Relaxed crystal structures

FeIr3 (I-43m), relaxed in r2SCAN:
{"group": "I-43m", "cell": {"a": 7.613}, "sites": [["Fe", "8c", 0.1267, 0.1267, 0.1267], ["Ir", "24g", 0.3752, 0.3752, 0.1273]]}

Fe4Rh3Ir9 (Pm-3m), relaxed in r2SCAN:
{"group": "Pm-3m", "cell": {"a": 7.596}, "sites": [["Fe", "8g", 0.2504, 0.2504, 0.2504], ["Rh", "6e", 0.2494, 0, 0], ["Ir", "6f", 0.25, 0.5, 0.5], ["Ir", "12h", 0.2495, 0.5, 0]]}

Fe4Os3Ir9 (Pm-3n), relaxed in r2SCAN:
{"group": "Pm-3n", "cell": {"a": 7.598}, "sites": [["Fe", "8e", 0.25, 0.25, 0.25], ["Os", "6c", 0.25, 0, 0.5], ["Ir", "6d", 0.25, 0.5, 0], ["Ir", "12f", 0.2514, 0, 0]]}

Fe4Rh3Ir9 (Pm-3n), relaxed in r2SCAN:
{"group": "Pm-3n", "cell": {"a": 7.594}, "sites": [["Fe", "8e", 0.25, 0.25, 0.25], ["Rh", "6c", 0.25, 0, 0.5], ["Ir", "6d", 0.25, 0.5, 0], ["Ir", "12f", 0.2504, 0, 0]]}

Fe4Rh3Ir9 (P4/mmm), relaxed in r2SCAN:
{"group": "P4/mmm", "cell": {"a": 5.386, "c": 7.555}, "sites": [["Fe", "1a", 0, 0, 0], ["Fe", "1c", 0.5, 0.5, 0], ["Fe", "2e", 0, 0.5, 0.5], ["Rh", "2f", 0, 0.5, 0], ["Rh", "1b", 0, 0, 0.5], ["Ir", "1d", 0.5, 0.5, 0.5], ["Ir", "8r", 0.2499, 0.2499, 0.2501]]}

Fe4Rh3Ir9 (P4/mmm), relaxed in r2SCAN:
{"group": "P4/mmm", "cell": {"a": 2.736, "c": 29.178}, "sites": [["Rh", "1a", 0, 0, 0], ["Fe", "2h", 0.5, 0.5, 0.059], ["Rh", "2g", 0, 0, 0.1183], ["Fe", "2h", 0.5, 0.5, 0.1772], ["Ir", "2g", 0, 0, 0.2377], ["Ir", "2h", 0.5, 0.5, 0.3034], ["Ir", "2g", 0, 0, 0.3687], ["Ir", "2h", 0.5, 0.5, 0.4345], ["Ir", "1b", 0, 0, 0.5]]}

Fe4Rh3Ir9 (P-42m), relaxed in r2SCAN:
{"group": "P-42m", "cell": {"a": 5.371, "c": 7.578}, "sites": [["Fe", "4n", 0.2492, 0.2492, 0.7502], ["Rh", "1a", 0, 0, 0], ["Rh", "1d", 0.5, 0.5, 0], ["Rh", "1c", 0, 0, 0.5], ["Ir", "1b", 0.5, 0.5, 0.5], ["Ir", "2e", 0.5, 0, 0], ["Ir", "2f", 0.5, 0, 0.5], ["Ir", "4n", 0.2508, 0.2508, 0.2497]]}
